Relaxed structures: I41/amd Sn(101) on P6/mmm YB2(10-10)

4 cells of Sn(101) on 6 of YB2(10-10), with [10-1] along [1-210]; the film is strained by −0.8% and −0.9% in the plane and +1.0% along its normal. The learned potential PET-MAD placed the film on the substrate, for up to three pairs of terminations. DFT then relaxed up to 6 Å on each side of the interface, with the rest of the substrate held and the rest of the film rigid, and the same atoms of each slab alone.

The interface (B60Sn40Y30), relaxed in r2SCAN+rVV10:
130
Lattice="6.5916 0 0 0 11.58 0 0 0 40.32" pbc="T T F"
Y 1.649 0.006 6.834
Y 4.945 0.006 6.834
Y 1.649 3.866 6.834
Y 4.945 3.866 6.834
Y 1.649 7.726 6.834
Y 4.945 7.726 6.834
B 0 1.928 7.922
B 3.296 1.928 7.922
B 0 5.788 7.922
B 3.296 5.788 7.922
B 0 9.648 7.922
B 3.296 9.648 7.922
B 1.649 1.929 8.789
B 4.945 1.929 8.789
B 1.649 5.788 8.789
B 4.945 5.788 8.789
B 1.649 9.649 8.789
B 4.945 9.649 8.789
Y 0.002 3.858 9.737
Y 3.298 3.858 9.737
Y 0.002 7.718 9.737
Y 3.298 7.718 9.737
Y 0.002 11.578 9.737
Y 3.298 11.578 9.737
B 1.648 1.929 10.735
B 4.944 1.929 10.735
B 1.648 5.789 10.735
B 4.944 5.789 10.735
B 1.648 9.649 10.735
B 4.944 9.649 10.735
B 3.295 1.928 11.664
B 6.591 1.928 11.664
B 3.295 5.788 11.664
B 6.591 5.788 11.664
B 3.295 9.648 11.664
B 6.591 9.648 11.664
Y 1.648 0 12.613
Y 4.944 0 12.613
Y 1.648 3.86 12.613
Y 4.944 3.86 12.613
Y 1.648 7.72 12.613
Y 4.944 7.72 12.613
B 0 1.93 13.564
B 3.296 1.93 13.564
B 0 5.79 13.564
B 3.296 5.79 13.564
B 0 9.65 13.564
B 3.296 9.65 13.564
B 1.648 1.93 14.515
B 4.944 1.93 14.515
B 1.648 5.79 14.515
B 4.944 5.79 14.515
B 1.648 9.65 14.515
B 4.944 9.65 14.515
Y 3.298 0.018 15.466
Y 6.591 0.017 15.463
Y 0 3.86 15.509
Y 3.296 3.861 15.509
Y 0.002 7.703 15.466
Y 3.295 7.703 15.463
B 1.648 1.944 16.435
B 4.945 1.944 16.434
B 1.649 5.777 16.435
B 4.944 5.777 16.435
B 1.648 9.649 16.359
B 4.944 9.651 16.359
B 0 9.647 17.29
B 3.296 9.654 17.29
B 0 1.944 17.37
B 3.297 1.942 17.375
B 0.001 5.778 17.375
B 3.296 5.776 17.371
Y 1.652 7.749 18.31
Y 4.939 7.751 18.304
Y 1.643 11.551 18.304
Y 4.948 11.553 18.31
Y 1.648 3.869 18.526
Y 4.944 3.853 18.527
B 3.297 9.646 19.1
B 0.001 9.655 19.1
B 0.001 1.836 19.227
B 3.297 1.848 19.23
B 0.001 5.873 19.23
B 3.297 5.886 19.227
B 4.946 9.64 19.9
B 1.651 9.662 19.9
B 1.656 1.755 19.981
B 4.941 1.76 20.014
B 1.645 5.961 20.014
B 4.952 5.967 19.981
Sn 1.43 8.027 21.512
Sn 4.726 11.277 21.512
Sn 5.168 8.032 21.563
Sn 1.872 11.272 21.561
Sn 1.468 2.538 22.103
Sn 4.764 5.188 22.105
Sn 5.219 2.465 22.224
Sn 1.923 5.261 22.226
Sn 3.275 8.225 23.946
Sn 6.571 11.084 23.944
Sn 3.328 2.344 24.458
Sn 0.032 5.386 24.458
Sn 0.313 2.357 25.119
Sn 3.609 5.372 25.119
Sn 0.343 8.306 25.093
Sn 3.639 11.003 25.093
Sn 4.73 2.417 27.177
Sn 1.434 5.312 27.177
Sn 4.73 8.207 27.177
Sn 1.434 11.102 27.177
Sn 1.805 2.416 27.892
Sn 5.1 5.311 27.892
Sn 1.805 8.206 27.892
Sn 5.1 11.101 27.892
Sn 6.212 2.416 30.006
Sn 2.916 5.311 30.006
Sn 6.212 8.206 30.006
Sn 2.916 11.101 30.006
Sn 3.284 2.418 30.726
Sn 6.58 5.313 30.726
Sn 3.284 8.208 30.726
Sn 6.58 11.103 30.726
Sn 0.993 2.419 32.765
Sn 4.288 5.314 32.765
Sn 0.993 8.209 32.765
Sn 4.288 11.104 32.765
Sn 4.692 2.419 33.444
Sn 1.396 5.314 33.444
Sn 4.692 8.209 33.444
Sn 1.396 11.104 33.444

The strained slab of I41/amd Sn(101) alone (Sn40), relaxed in r2SCAN+rVV10:
40
Lattice="6.5916 0 0 0 11.58 0 0 0 25.6" pbc="T T F"
Sn 1.623 8.212 7.083
Sn 4.925 11.102 7.073
Sn 1.579 2.416 7.171
Sn 4.876 5.316 7.172
Sn 5.258 2.418 7.528
Sn 1.963 5.314 7.527
Sn 5.295 8.21 7.545
Sn 2.005 11.104 7.547
Sn 3.264 2.418 9.723
Sn 6.561 5.314 9.723
Sn 3.24 8.211 9.686
Sn 6.534 11.102 9.682
Sn 0.264 2.411 10.271
Sn 3.561 5.321 10.27
Sn 0.263 8.215 10.281
Sn 3.559 11.098 10.282
Sn 4.733 2.42 12.476
Sn 1.438 5.315 12.476
Sn 4.733 8.21 12.476
Sn 1.438 11.105 12.476
Sn 1.808 2.42 13.191
Sn 5.104 5.315 13.191
Sn 1.808 8.21 13.191
Sn 5.104 11.105 13.191
Sn 6.215 2.419 15.305
Sn 2.92 5.314 15.305
Sn 6.215 8.209 15.305
Sn 2.92 11.104 15.305
Sn 3.288 2.421 16.026
Sn 6.583 5.316 16.026
Sn 3.288 8.211 16.026
Sn 6.583 11.106 16.026
Sn 0.996 2.422 18.064
Sn 4.292 5.317 18.064
Sn 0.996 8.212 18.064
Sn 4.292 11.107 18.064
Sn 4.695 2.423 18.744
Sn 1.399 5.318 18.744
Sn 4.695 8.213 18.744
Sn 1.399 11.108 18.744

The interface (B60Sn40Y30), relaxed in r2SCAN+rVV10:
130
Lattice="6.5916 0 0 0 11.58 0 0 0 40.32" pbc="T T F"
B 1.648 1.94 6.925
B 4.944 1.94 6.925
B 1.648 5.8 6.925
B 4.944 5.8 6.925
B 1.648 9.66 6.925
B 4.944 9.66 6.925
Y 0 0.006 7.18
Y 3.296 0.006 7.18
Y 0 3.866 7.18
Y 3.296 3.866 7.18
Y 0 7.726 7.18
Y 3.296 7.726 7.18
B 1.647 1.931 8.565
B 4.943 1.931 8.565
B 1.647 5.791 8.565
B 4.943 5.791 8.565
B 1.647 9.651 8.565
B 4.943 9.651 8.565
B -0.001 1.93 9.457
B 3.295 1.93 9.457
B -0.001 5.79 9.457
B 3.295 5.79 9.457
B -0.001 9.65 9.457
B 3.295 9.65 9.457
Y 1.649 0 10.328
Y 4.945 0 10.328
Y 1.649 3.86 10.328
Y 4.945 3.86 10.328
Y 1.649 7.72 10.328
Y 4.945 7.72 10.328
B 0.001 1.93 11.334
B 3.296 1.93 11.334
B 0.001 5.79 11.334
B 3.296 5.79 11.334
B 0.001 9.65 11.334
B 3.296 9.65 11.334
B 1.648 1.93 12.266
B 4.944 1.93 12.266
B 1.648 5.79 12.266
B 4.944 5.79 12.266
B 1.648 9.65 12.266
B 4.944 9.65 12.266
Y 0 0 13.218
Y 3.296 0 13.218
Y 0 3.86 13.218
Y 3.296 3.86 13.218
Y 0 7.72 13.218
Y 3.296 7.72 13.218
B 1.648 1.93 14.169
B 4.944 1.93 14.169
B 1.648 5.79 14.169
B 4.944 5.79 14.169
B 1.648 9.65 14.169
B 4.944 9.65 14.169
B 3.296 1.93 15.12
B 6.591 1.932 15.122
B 3.298 5.787 15.096
B 6.591 5.788 15.109
B 0.001 9.655 15.091
B 3.296 9.654 15.107
Y 1.652 0.009 16.093
Y 4.939 0.012 16.088
Y 1.641 3.853 16.085
Y 4.95 3.856 16.095
Y 1.648 7.724 16.078
Y 4.943 7.719 16.079
B 0.001 9.671 16.941
B 0 1.938 17.044
B 3.296 1.932 17.034
B 0.001 5.786 17.007
B 3.297 5.768 16.951
B 3.297 9.657 16.998
B 1.669 5.791 17.88
B 4.924 5.791 17.906
B 1.626 9.657 17.886
B 4.967 9.658 17.864
B 1.649 1.929 17.986
B 4.943 1.935 17.991
Y 6.586 0.072 19.024
Y 3.289 3.815 18.986
Y 0.008 3.904 19.139
Y 0.001 7.613 19.121
Y 3.299 7.84 19.143
Y 3.302 11.534 19.155
B 1.861 5.838 19.509
B 1.435 9.632 19.516
B 5.156 9.625 19.482
B 4.729 5.825 19.553
B 1.679 1.928 19.727
B 4.906 1.943 19.739
Sn 4.776 3.442 21.748
Sn 1.496 6.304 21.696
Sn 1.857 9.295 21.733
Sn 4.792 9.324 21.677
Sn 1.489 0.621 21.775
Sn 5.159 6.339 21.763
Sn 5.161 0.63 21.879
Sn 1.863 3.429 21.875
Sn 3.278 6.382 24.266
Sn 6.578 9.263 24.262
Sn 3.291 0.604 24.371
Sn 6.585 3.467 24.379
Sn 0.35 0.567 25.096
Sn 3.64 3.503 25.084
Sn 0.354 6.375 25.112
Sn 3.65 9.272 25.11
Sn 4.75 0.588 27.158
Sn 1.454 3.483 27.158
Sn 4.75 6.378 27.158
Sn 1.454 9.273 27.158
Sn 1.825 0.587 27.873
Sn 5.121 3.482 27.873
Sn 1.825 6.377 27.873
Sn 5.121 9.272 27.873
Sn 6.232 0.587 29.987
Sn 2.936 3.482 29.987
Sn 6.232 6.377 29.987
Sn 2.936 9.272 29.987
Sn 3.304 0.589 30.708
Sn 0.009 3.484 30.708
Sn 3.304 6.379 30.708
Sn 0.009 9.274 30.708
Sn 1.013 0.59 32.746
Sn 4.309 3.485 32.746
Sn 1.013 6.38 32.746
Sn 4.309 9.275 32.746
Sn 4.712 0.59 33.426
Sn 1.416 3.485 33.426
Sn 4.712 6.38 33.426
Sn 1.416 9.275 33.426

The interface (B60Sn40Y30), relaxed in r2SCAN+rVV10:
130
Lattice="6.5916 0 0 0 11.58 0 0 0 40.32" pbc="T T F"
B 0.002 1.93 6.592
B 3.298 1.93 6.592
B 0.002 5.79 6.592
B 3.298 5.79 6.592
B 0.002 9.65 6.592
B 3.298 9.65 6.592
B 1.649 1.93 7.048
B 4.945 1.93 7.048
B 1.649 5.79 7.048
B 4.945 5.79 7.048
B 1.649 9.65 7.048
B 4.945 9.65 7.048
Y 0.005 0.001 8.082
Y 3.301 0.001 8.082
Y 0.005 3.861 8.082
Y 3.301 3.861 8.082
Y 0.005 7.721 8.082
Y 3.301 7.721 8.082
B 1.649 1.929 9.083
B 4.945 1.929 9.083
B 1.649 5.789 9.083
B 4.945 5.789 9.083
B 1.649 9.649 9.083
B 4.945 9.649 9.083
B 3.295 1.93 10.002
B 6.591 1.93 10.002
B 3.295 5.79 10.002
B 6.591 5.79 10.002
B 3.295 9.65 10.002
B 6.591 9.65 10.002
Y 1.649 0 10.942
Y 4.944 0 10.942
Y 1.649 3.86 10.942
Y 4.944 3.86 10.942
Y 1.649 7.72 10.942
Y 4.944 7.72 10.942
B 0 1.93 11.894
B 3.296 1.93 11.894
B 0 5.79 11.894
B 3.296 5.79 11.894
B 0 9.65 11.894
B 3.296 9.65 11.894
B 1.648 1.93 12.845
B 4.944 1.93 12.845
B 1.648 5.79 12.845
B 4.944 5.79 12.845
B 1.648 9.65 12.845
B 4.944 9.65 12.845
Y 0 0 13.797
Y 3.296 0 13.797
Y 0 3.86 13.797
Y 3.296 3.86 13.797
Y 0 7.72 13.797
Y 3.296 7.72 13.797
B 1.649 5.793 14.739
B 4.944 5.793 14.741
B 1.649 9.647 14.74
B 4.944 9.646 14.741
B 1.648 1.931 14.752
B 4.946 1.931 14.753
B 0.002 1.931 15.679
B 3.298 1.931 15.68
B 0.003 5.793 15.671
B 3.296 5.794 15.67
B 0.002 9.648 15.671
B 3.296 9.646 15.67
Y 1.652 3.87 16.656
Y 4.944 3.873 16.655
Y 1.647 7.719 16.658
Y 4.947 7.718 16.659
Y 1.652 11.574 16.654
Y 4.944 11.571 16.653
B 0.003 1.932 17.597
B 3.3 1.932 17.609
B 0.002 5.794 17.582
B 3.298 5.797 17.576
B 0.002 9.646 17.58
B 3.298 9.645 17.573
B 1.659 1.933 18.39
B 4.943 1.931 18.378
B 1.647 5.795 18.387
B 4.949 5.797 18.405
B 1.646 9.649 18.381
B 4.95 9.642 18.396
Y 3.311 3.909 19.582
Y 6.589 3.875 19.564
Y 0.006 7.72 19.647
Y 3.29 7.728 19.604
Y 3.307 11.532 19.573
Y 6.589 11.565 19.556
Sn 1.706 1.898 21.742
Sn 4.862 1.894 21.657
Sn 1.536 10.441 22.04
Sn 1.544 4.905 22.086
Sn 5.119 10.516 22.291
Sn 5.15 4.79 22.391
Sn 4.819 7.647 22.36
Sn 1.856 7.676 22.613
Sn 6.435 1.876 24.369
Sn 3.104 4.695 24.695
Sn 3.128 10.643 24.656
Sn 6.438 7.678 24.828
Sn 0.139 4.725 25.283
Sn 3.434 7.673 25.29
Sn 0.154 10.617 25.28
Sn 3.57 1.878 25.431
Sn 1.353 1.879 27.451
Sn 4.649 4.774 27.451
Sn 1.353 7.669 27.451
Sn 4.649 10.564 27.451
Sn 5.02 1.879 28.167
Sn 1.724 4.774 28.167
Sn 5.02 7.669 28.167
Sn 1.724 10.564 28.167
Sn 2.836 1.878 30.28
Sn 6.131 4.773 30.28
Sn 2.836 7.668 30.28
Sn 6.131 10.563 30.28
Sn 6.499 1.88 31.001
Sn 3.203 4.775 31.001
Sn 6.499 7.67 31.001
Sn 3.203 10.565 31.001
Sn 4.208 1.882 33.039
Sn 0.912 4.777 33.039
Sn 4.208 7.672 33.039
Sn 0.912 10.567 33.039
Sn 1.315 1.882 33.719
Sn 4.611 4.777 33.719
Sn 1.315 7.672 33.719
Sn 4.611 10.567 33.719
